Relaxed point defects in BeGeAs2 (I-42d)

Each is one defect in a periodic cell, named by the atoms that it adds and removes. Nearby atoms may have rearranged, and its site needn't be the most stable one. Unless it was free, the lattice is the bulk crystal's, which may come from another functional.

As in place of one Be atom (As25Be11Ge12, charge +3), loosely relaxed in r2SCAN:
48
Lattice="2.7002 -8.1006 -5.4242 2.7002 8.1006 -5.4242 8.1006 -2.7002 5.4242" pbc="T T T"
Be 5.473 -2.726 -8.12
Ge 8.143 -0.054 -8.077
Be 5.336 2.733 -8.112
As 4.042 -3.865 -6.775
As 4.058 1.506 -6.762
As 6.733 -1.5 -6.748
Ge 5.47 -5.34 -5.485
Be 8.095 -2.709 -5.437
Ge 5.391 0.007 -5.401
Ge 10.751 0.037 -5.361
Be 8.089 2.675 -5.449
Ge 5.443 5.333 -5.36
As 3.891 -1.362 -4.062
As 9.263 -1.362 -4.069
As 6.901 1.352 -4.072
As 3.887 4.022 -4.064
As 4.017 -6.631 -3.963
As 12.183 -4.157 -3.961
As 6.909 -4.036 -4.043
Be 2.739 0.064 -2.751
Ge 10.726 2.657 -2.763
Be 8.064 5.313 -2.762
Be 8.112 -5.397 -2.724
Ge 5.4 -2.684 -2.709
Ge 10.743 -2.638 -2.659
Be 8.076 -0.006 -2.728
Ge 5.409 2.69 -2.729
As 9.338 -9.505 -1.47
As 1.457 -1.302 -1.459
As 6.769 -6.586 -1.362
As 4.062 -4.21 -1.366
As 6.749 -1.196 -1.357
As 4.066 1.199 -1.357
As 9.439 1.168 -1.363
As 6.728 4.201 -1.361
As 9.427 -4.199 -1.347
Ge 8.047 2.653 -0.072
Be 10.79 -5.372 -0.013
Ge 8.087 -2.69 -0.006
As 0 0.002 -0.001
Be 5.414 0 -0.022
Be 10.803 -0.002 -0.018
As 9.613 -6.729 1.348
As 6.585 -4.063 1.318
As 9.606 -1.35 1.336
As 4.225 -1.337 1.357
As 6.582 1.348 1.36
Ge 8.163 0.046 2.658

As in place of one Be atom (As25Be11Ge12, charge +1), relaxed in r2SCAN:
48
Lattice="2.7002 -8.1006 -5.4242 2.7002 8.1006 -5.4242 8.1006 -2.7002 5.4242" pbc="T T T"
Be 5.453 -2.748 -8.105
Ge 8.149 -0.027 -8.099
Be 5.357 2.725 -8.096
As 4.057 -3.888 -6.763
As 6.744 -1.503 -6.776
As 4.049 1.489 -6.767
Ge 5.457 -5.361 -5.437
Be 8.11 -2.687 -5.444
Ge 5.409 -0.008 -5.419
Be 8.095 2.687 -5.431
Ge 5.436 5.336 -5.399
As 6.934 -4.008 -4.062
As 3.902 -1.363 -4.074
As 9.282 -1.342 -4.082
As 6.905 1.347 -4.068
As 3.888 4.023 -4.074
As 4.05 -6.596 -3.907
As 12.157 -4.203 -3.906
Be 2.751 0.035 -2.77
Be 8.059 5.372 -2.776
Be 8.098 -5.39 -2.728
Ge 5.398 -2.703 -2.703
Ge 10.743 -2.676 -2.674
Be 8.091 -0.008 -2.721
Ge 5.405 2.694 -2.718
Ge 10.783 2.664 -2.747
As 9.257 -9.414 -1.515
As 1.555 -1.361 -1.498
As 6.738 -6.538 -1.356
As 6.753 -1.199 -1.354
As 4.054 1.197 -1.355
As 9.439 1.184 -1.354
As 6.745 4.218 -1.374
As 4.074 -4.246 -1.348
As 9.414 -4.203 -1.332
Ge 8.052 -8.034 0.016
Be 10.792 -5.395 -0.008
Ge 8.075 -2.699 0.014
Be 5.394 -0.019 -0.024
Be 10.792 -0.017 -0.009
Ge 8.049 2.677 -0.044
As 9.609 -6.761 1.347
As 4.2 -1.354 1.327
As 6.559 1.35 1.337
As 6.587 -4.06 1.359
As 9.585 -1.351 1.36
Ge 8.112 0.063 2.665
As 8.098 -2.704 5.396

As in place of one Be atom (As25Be11Ge12, charge +2, atomic moments summing to 0.6 μB), loosely relaxed in r2SCAN:
48
Lattice="2.7002 -8.1006 -5.4242 2.7002 8.1006 -5.4242 8.1006 -2.7002 5.4242" pbc="T T T"
Be 5.461 -2.739 -8.108
Ge 8.149 -0.038 -8.085
Be 5.347 2.732 -8.1
As 4.052 -3.881 -6.768
As 6.743 -1.501 -6.762
As 4.049 1.499 -6.767
Ge 5.461 -5.353 -5.455
Be 8.107 -2.697 -5.44
Ge 5.397 0.001 -5.415
Ge 10.756 0.055 -5.386
Be 8.09 2.681 -5.441
Ge 5.437 5.337 -5.383
As 6.925 -4.021 -4.055
As 3.899 -1.362 -4.07
As 9.279 -1.35 -4.076
As 6.903 1.347 -4.071
As 3.889 4.026 -4.067
As 4.032 -6.614 -3.926
As 12.166 -4.184 -3.926
Be 2.747 0.049 -2.763
Ge 10.752 2.658 -2.757
Be 8.059 5.343 -2.771
Be 8.105 -5.394 -2.726
Ge 5.401 -2.694 -2.709
Ge 10.739 -2.662 -2.662
Be 8.085 -0.008 -2.725
Ge 5.406 2.69 -2.726
As 9.296 -9.456 -1.5
As 1.505 -1.337 -1.487
As 6.756 -6.563 -1.356
As 4.067 -4.222 -1.357
As 6.752 -1.199 -1.355
As 4.059 1.2 -1.356
As 9.439 1.178 -1.359
As 6.736 4.207 -1.37
As 9.418 -4.204 -1.335
Ge 8.048 2.665 -0.057
Be 10.793 -5.386 -0.01
Ge 8.083 -2.696 0.008
Be 5.402 -0.011 -0.024
Be 10.798 -0.006 -0.012
As 9.611 -6.744 1.349
As 6.585 -4.063 1.338
As 4.207 -1.345 1.341
As 9.596 -1.347 1.348
As 6.569 1.35 1.343
Ge 8.137 0.058 2.658
As 8.098 -2.701 5.411

Be in place of one As atom (As23Be13Ge12, charge +1), loosely relaxed in r2SCAN:
48
Lattice="2.7002 -8.1006 -5.4242 2.7002 8.1006 -5.4242 8.1006 -2.7002 5.4242" pbc="T T T"
Be 5.433 -2.697 -8.149
Ge 8.001 -0.016 -8.087
Be 5.19 2.912 -7.921
As 4.054 -3.847 -6.831
As 4.067 1.434 -6.774
As 6.755 -1.557 -6.729
Ge 5.291 -5.386 -5.458
Be 8.101 -2.752 -5.409
Ge 5.432 -0.03 -5.395
Ge 10.766 -0.014 -5.403
Be 2.719 2.704 -5.429
Ge 5.42 5.408 -5.379
Be 4.295 -6.767 -4.084
As 6.865 -4.087 -4.073
As 12.317 -4.045 -4.05
As 3.89 -1.356 -4.071
As 9.281 -1.373 -4.056
As 6.908 1.361 -4.058
As 3.914 4.042 -4.068
Be 8.075 -5.423 -2.731
Ge 5.408 -2.697 -2.735
Ge 10.78 -2.712 -2.721
Be 2.733 0.028 -2.736
Be 8.1 -0.002 -2.721
Ge 5.411 2.707 -2.706
Be 8.107 5.394 -2.704
As 9.455 -9.537 -1.364
As 6.749 -6.622 -1.357
As 9.414 -4.204 -1.364
As 1.415 -1.189 -1.361
As 6.733 -1.183 -1.362
As 4.032 1.236 -1.356
As 9.473 1.194 -1.362
As 4.075 -4.19 -1.345
As 6.772 4.204 -1.348
Be 10.578 5.173 -0.242
Be 5.422 -5.418 -0.005
Be 10.81 -5.383 -0.048
Ge 8.091 -2.676 -0.013
Be 5.372 0.014 -0.022
Ge 8.108 2.684 -0.017
As 9.624 -6.752 1.308
As 6.599 -4.036 1.345
As 9.607 -1.344 1.348
As 6.594 1.35 1.34
As 4.196 -1.309 1.383
Ge 8.104 -5.384 2.713
Ge 8.122 0.038 2.68

Be in place of one As atom (As23Be13Ge12, charge -1), loosely relaxed in r2SCAN:
48
Lattice="2.7002 -8.1006 -5.4242 2.7002 8.1006 -5.4242 8.1006 -2.7002 5.4242" pbc="T T T"
Be 5.414 -2.689 -8.144
Be 5.24 2.777 -8.016
As 4.096 -3.909 -6.793
As 6.788 -1.51 -6.776
As 4.045 1.446 -6.751
Be 2.737 -2.722 -5.46
Be 8.103 -2.719 -5.424
Be 13.425 -2.636 -5.401
Ge 5.431 -0.046 -5.41
Ge 10.801 -0.023 -5.443
Ge 5.302 -5.474 -5.336
Be 4.09 -6.978 -4.288
As 6.903 -4.066 -4.09
As 12.325 -4.033 -4.088
As 3.896 -1.37 -4.058
As 9.304 -1.367 -4.064
As 6.906 1.351 -4.062
As 3.906 4.04 -4.07
Ge 5.289 -7.999 -2.76
Be 8.085 -5.419 -2.725
Ge 5.426 -2.719 -2.731
Ge 10.8 -2.732 -2.725
Be 2.713 0.001 -2.699
Be 8.11 -0.012 -2.718
Ge 5.396 2.688 -2.699
Be 8.084 5.387 -2.738
As 9.419 -9.631 -1.382
As 6.763 -6.634 -1.359
As 4.058 -4.221 -1.367
As 9.443 -4.224 -1.356
As 6.752 -1.208 -1.351
As 9.454 1.208 -1.354
As 6.761 4.192 -1.352
As 1.337 -1.141 -1.303
As 4.037 1.217 -1.34
Be 5.43 -5.433 -0.022
Ge 2.693 -2.682 0.009
Ge 8.105 -2.71 0.002
Be 5.377 -0.024 -0.017
Be 10.795 0 0.003
Ge 8.092 2.692 0.029
As 9.632 -6.778 1.327
As 6.594 -4.066 1.346
As 9.601 -1.352 1.37
As 4.168 -1.334 1.373
As 6.58 1.315 1.355
Ge 8.132 -5.385 2.722
Ge 8.097 0.002 2.728

Be in place of one As atom (As23Be13Ge12, charge -3), loosely relaxed in r2SCAN:
48
Lattice="2.7002 -8.1006 -5.4242 2.7002 8.1006 -5.4242 8.1006 -2.7002 5.4242" pbc="T T T"
Be 5.409 2.513 -8.26
Be 5.419 -2.698 -8.141
As 4.102 -3.91 -6.774
As 6.784 -1.493 -6.789
As 4.05 1.505 -6.775
Be 2.714 -2.742 -5.43
Be 8.102 -2.695 -5.434
Ge 5.393 -0.03 -5.427
Ge 5.27 -5.519 -5.294
Be 13.418 -2.559 -5.325
Be 4.018 -6.845 -4.123
As 6.911 -4.062 -4.116
As 12.32 -4.013 -4.053
As 9.309 -1.343 -4.085
As 6.908 1.346 -4.087
As 3.923 4.074 -4.092
As 3.874 -1.375 -4.038
Ge 5.301 -8.017 -2.855
Be 8.065 -5.409 -2.726
Ge 5.396 -2.777 -2.727
Ge 10.788 -2.705 -2.692
Be 2.702 0.019 -2.666
Be 8.097 -0.02 -2.721
Ge 5.404 2.702 -2.714
As 9.431 -9.662 -1.366
As 6.718 -6.63 -1.403
As 3.979 -4.287 -1.425
As 6.735 -1.227 -1.365
As 9.436 1.192 -1.354
As 6.778 4.208 -1.354
As 9.431 -4.228 -1.342
As 4.036 1.243 -1.33
As 1.311 -1 -1.206
Ge 8.108 -8.078 -0.06
Be 5.401 -5.428 -0.059
Ge 8.09 -2.716 0.019
Ge 2.734 -2.62 -0.025
Be 5.373 -0.034 -0.011
Be 10.79 0.002 -0.001
Ge 8.102 2.702 0.036
As 6.615 -4.134 1.347
As 9.631 -6.825 1.353
As 4.24 -1.381 1.411
As 9.603 -1.339 1.376
As 6.579 1.323 1.364
Be 5.441 -2.761 2.67
Ge 8.198 -5.4 2.755
Ge 8.097 -0.001 2.754

Be in place of one As atom (As23Be13Ge12, charge -2, atomic moments summing to 0.5 μB), loosely relaxed in r2SCAN:
48
Lattice="2.7002 -8.1006 -5.4242 2.7002 8.1006 -5.4242 8.1006 -2.7002 5.4242" pbc="T T T"
Be 5.378 2.605 -8.187
Be 5.414 -2.69 -8.139
As 4.098 -3.914 -6.783
As 6.789 -1.498 -6.786
As 4.062 1.481 -6.767
Be 2.725 -2.735 -5.446
Be 8.1 -2.711 -5.43
Ge 5.416 -0.038 -5.422
Ge 5.261 -5.511 -5.301
Be 3.967 -6.811 -4.11
As 6.902 -4.071 -4.108
As 12.332 -4.012 -4.077
As 3.895 -1.375 -4.055
As 9.311 -1.363 -4.072
As 6.905 1.348 -4.068
As 3.908 4.048 -4.075
Ge 5.267 -7.991 -2.827
Be 8.076 -5.416 -2.724
Ge 5.421 -2.743 -2.733
Ge 10.806 -2.714 -2.704
Be 2.708 -0.005 -2.69
Be 8.111 -0.015 -2.72
Ge 5.391 2.687 -2.701
As 9.432 -9.636 -1.363
As 6.743 -6.645 -1.379
As 4.03 -4.241 -1.393
As 9.444 -4.227 -1.354
As 6.747 -1.216 -1.357
As 9.456 1.209 -1.354
As 6.766 4.19 -1.351
As 1.328 -1.138 -1.286
As 4.026 1.224 -1.332
Ge 8.106 -8.101 -0.024
Be 5.417 -5.428 -0.042
Ge 2.721 -2.681 -0.001
Ge 8.103 -2.713 0.002
Be 5.374 -0.027 -0.017
Be 10.801 -0.009 -0.005
Ge 8.104 2.698 0.037
Be 10.763 -10.704 0.052
As 6.594 -4.077 1.346
As 9.636 -6.796 1.356
As 4.181 -1.339 1.391
As 9.6 -1.348 1.372
As 6.58 1.319 1.356
Ge 8.146 -5.392 2.712
Be 5.396 -2.714 2.685
Ge 8.095 0.004 2.739

Be in place of one Ge atom (As24Be13Ge11, charge -2), relaxed in r2SCAN:
48
Lattice="2.7002 -8.1006 -5.4242 2.7002 8.1006 -5.4242 8.1006 -2.7002 5.4242" pbc="T T T"
Be 5.462 -2.682 -8.098
Ge 8.054 -0.048 -8.081
Be 5.354 2.667 -8.1
As 4.058 -3.891 -6.766
As 6.662 -1.418 -6.666
As 4.144 1.411 -6.67
Be 8.068 -2.688 -5.47
Be 2.742 2.678 -5.469
Ge 5.403 -5.41 -5.415
Be 2.72 -2.663 -5.398
Be 5.404 -0.001 -5.431
Ge 10.791 0.004 -5.402
Be 8.072 2.659 -5.408
Ge 5.399 5.386 -5.416
Be 2.706 8.092 -5.422
As 3.99 -1.261 -4.168
As 6.811 1.262 -4.169
As 6.894 -4.039 -4.057
As 9.293 -1.372 -4.063
As 3.895 4.035 -4.055
As 3.899 -6.761 -4.045
As 12.31 -4.045 -4.033
Ge 5.346 -2.661 -2.756
Be 2.732 -0.048 -2.761
Be 8.075 0.038 -2.769
Ge 5.447 2.657 -2.766
Be 8.101 -5.402 -2.718
Ge 10.844 -2.643 -2.666
Ge 10.798 2.697 -2.707
Be 8.095 5.391 -2.719
As 6.75 -6.607 -1.359
As 4.048 -4.204 -1.359
As 9.457 -4.194 -1.361
As 1.363 -1.198 -1.357
As 6.751 -1.201 -1.379
As 4.047 1.2 -1.371
As 9.442 1.19 -1.352
As 6.74 4.188 -1.357
As 9.439 -9.602 -1.344
Ge 8.092 -2.701 -0.008
Be 5.398 -0.009 -0.021
Ge 8.112 2.713 0.008
As 9.613 -6.74 1.364
As 6.591 -4.065 1.352
As 4.187 -1.339 1.368
As 9.608 -1.35 1.351
As 6.604 1.339 1.355
Ge 8.112 -0.005 2.721

Be in place of one Ge atom (As24Be13Ge11, charge -1, atomic moments summing to 0.6 μB), loosely relaxed in r2SCAN:
48
Lattice="2.7002 -8.1006 -5.4242 2.7002 8.1006 -5.4242 8.1006 -2.7002 5.4242" pbc="T T T"
Be 5.434 -2.684 -8.097
Ge 8.066 -0.032 -8.098
Be 5.372 2.68 -8.107
As 4.057 -3.901 -6.775
As 6.65 -1.415 -6.708
As 4.166 1.407 -6.702
Ge 5.404 -5.407 -5.414
Be 2.716 -2.667 -5.395
Be 8.065 -2.68 -5.44
Be 5.401 0.001 -5.364
Ge 10.799 0.009 -5.412
Be 2.733 2.668 -5.438
Be 8.079 2.668 -5.403
Ge 5.404 5.392 -5.413
As 3.991 -1.28 -4.172
As 6.814 1.276 -4.169
As 3.897 -6.762 -4.056
As 6.895 -4.039 -4.064
As 12.305 -4.042 -4.052
As 9.297 -1.36 -4.072
As 3.904 4.023 -4.065
Ge 5.353 -2.667 -2.752
Be 8.078 0.023 -2.751
Be 8.101 -5.404 -2.712
Ge 10.833 -2.656 -2.665
Be 2.732 -0.047 -2.749
Ge 5.443 2.658 -2.742
Be 8.1 5.394 -2.717
As 6.746 -6.603 -1.354
As 4.052 -4.2 -1.355
As 9.45 -4.196 -1.361
As 1.367 -1.203 -1.356
As 6.746 -1.201 -1.382
As 4.043 1.198 -1.37
As 9.442 1.184 -1.368
As 6.74 4.2 -1.361
As 9.441 -9.603 -1.348
Ge 8.088 -2.7 -0.011
Be 0.009 -0.009 -0.004
Be 5.401 -0.009 -0.02
Ge 8.108 2.705 0.014
As 9.604 -1.357 1.347
As 9.613 -6.742 1.364
As 6.591 -4.063 1.354
As 4.194 -1.34 1.366
As 6.596 1.34 1.351
Ge 8.104 -5.4 2.715
Ge 8.105 -0.003 2.716

Ge in place of one Be atom (As24Be11Ge13, charge +2), loosely relaxed in r2SCAN:
48
Lattice="2.7002 -8.1006 -5.4242 2.7002 8.1006 -5.4242 8.1006 -2.7002 5.4242" pbc="T T T"
Be 5.449 -2.729 -8.12
Ge 8.139 -0.038 -8.089
Be 5.357 2.727 -8.116
As 4.051 -3.883 -6.771
As 6.737 -1.498 -6.761
As 4.056 1.5 -6.772
Ge 5.453 -5.358 -5.458
Be 8.097 -2.703 -5.437
Ge 5.398 0.007 -5.409
Ge 10.769 0.032 -5.383
Ge 5.428 5.354 -5.385
As 6.912 -4.033 -4.051
As 3.897 -1.356 -4.072
As 9.278 -1.356 -4.073
As 6.904 1.355 -4.07
As 3.887 4.03 -4.069
As 3.996 -6.658 -3.977
As 12.205 -4.14 -3.979
Be 2.734 0.041 -2.75
Be 8.066 5.34 -2.757
Be 8.109 -5.398 -2.724
Ge 5.398 -2.687 -2.711
Ge 10.754 -2.661 -2.674
Be 8.085 -0.006 -2.727
Ge 5.401 2.693 -2.726
Ge 10.747 2.667 -2.748
As 9.355 -9.521 -1.453
As 6.765 -6.585 -1.354
As 4.053 -4.205 -1.36
As 1.437 -1.282 -1.443
As 6.751 -1.197 -1.357
As 4.058 1.198 -1.355
As 9.438 1.178 -1.358
As 6.732 4.204 -1.364
As 9.429 -4.199 -1.344
Ge 8.054 2.668 -0.051
Ge 10.798 -10.797 -0.001
Be 5.391 -5.413 -0.022
Be 10.796 -5.383 -0.013
Ge 8.088 -2.694 -0.001
Be 5.406 -0.007 -0.019
Be 10.802 -0.007 -0.018
As 6.587 -4.061 1.332
As 9.603 -1.349 1.343
As 9.609 -6.735 1.352
As 4.209 -1.344 1.353
As 6.583 1.344 1.352
Ge 8.144 0.038 2.669

As in place of one Ge atom (As49Be24Ge23, charge +1), relaxed in r2SCAN:
96
Lattice="-8.1006 -8.1006 -5.4242 8.1006 -8.1006 -5.4242 5.4004 -5.4004 10.8483" pbc="T T T"
As 1.196 -14.853 -9.503
Be 0.028 -13.5 -8.142
As -1.367 -14.685 -6.8
As 1.357 -12.298 -6.784
Be 2.71 -18.908 -5.404
Be 2.706 -13.495 -5.445
Ge -5.394 -10.804 -5.417
Ge 0.005 -10.794 -5.423
Ge 5.394 -10.812 -5.434
Be 2.704 -8.106 -5.426
As 3.907 -17.554 -4.069
As 1.518 -14.838 -4.053
As 3.89 -12.157 -4.063
As -1.504 -12.143 -4.071
As -3.891 -9.452 -4.07
As 6.9 -9.459 -4.08
As 1.506 -9.448 -4.068
As -1.501 -6.748 -4.067
As 3.894 -6.746 -4.068
Be 2.706 -16.231 -2.707
Ge -0.02 -13.486 -2.695
Ge 5.4 -13.508 -2.714
Be -2.699 -10.797 -2.71
Be 2.698 -10.802 -2.715
Be 8.074 -10.807 -2.719
Ge -5.386 -8.078 -2.724
Ge 0.002 -8.098 -2.707
Ge 5.386 -8.124 -2.726
Be -2.695 -5.4 -2.715
Be 2.699 -5.399 -2.712
As 4.046 -15.007 -1.362
As -4.052 -11.99 -1.361
As 1.355 -11.995 -1.357
As 6.749 -12.009 -1.358
As -1.346 -9.605 -1.359
As 4.045 -9.606 -1.354
As 9.468 -9.621 -1.375
As -4.042 -6.597 -1.354
As 1.351 -6.59 -1.355
As -1.344 -4.207 -1.359
As 4.059 -4.209 -1.362
As 1.35 -17.399 -1.349
Be 0.004 -16.197 0.005
Be 5.399 -16.21 0
Ge -2.706 -13.493 0.016
Ge 2.707 -13.498 -0.001
Ge 8.101 -13.511 0.002
Be -0.001 -10.799 -0.002
Be 5.398 -10.812 -0.021
Ge -2.69 -8.103 0.003
Ge 2.695 -8.097 0.002
As 8.102 -8.101 0.002
Be 0 -5.396 0.004
Be 5.393 -5.395 0.02
As 4.202 -17.561 1.365
As 6.591 -14.852 1.354
As 1.202 -14.844 1.356
As -1.191 -12.15 1.354
As 9.608 -12.161 1.353
As 4.212 -12.147 1.361
As 1.198 -9.454 1.355
As 6.582 -9.465 1.371
As -1.191 -6.751 1.356
As 4.199 -6.748 1.355
As 1.201 -4.044 1.364
Ge 2.702 -16.199 2.714
Ge 8.107 -16.201 2.702
Be 0.001 -13.502 2.712
Be 5.401 -13.505 2.715
Be 10.804 -13.509 2.714
Ge -2.693 -10.806 2.718
Ge 2.7 -10.804 2.716
Ge 8.122 -10.816 2.727
Be 0 -8.105 2.711
Be 5.398 -8.074 2.719
Ge 2.701 -5.398 2.72
As -1.343 -14.703 4.067
As 4.048 -14.697 4.07
As 9.449 -14.701 4.064
As 1.351 -12.308 4.066
As 6.75 -12.306 4.069
As 12.153 -12.309 4.065
As -1.352 -9.297 4.065
As 4.06 -9.302 4.057
As 1.354 -6.909 4.063
As 6.749 -6.899 4.078
Be 2.704 -13.495 5.424
Ge 0.004 -10.797 5.419
Ge 5.404 -10.799 5.43
Ge 10.807 -10.807 5.43
Be 2.707 -8.102 5.416
As 1.511 -9.456 6.773
As 6.908 -9.447 6.78
As 3.895 -6.754 6.779
Ge 5.403 -8.099 8.139
Be 5.403 -5.407 10.84
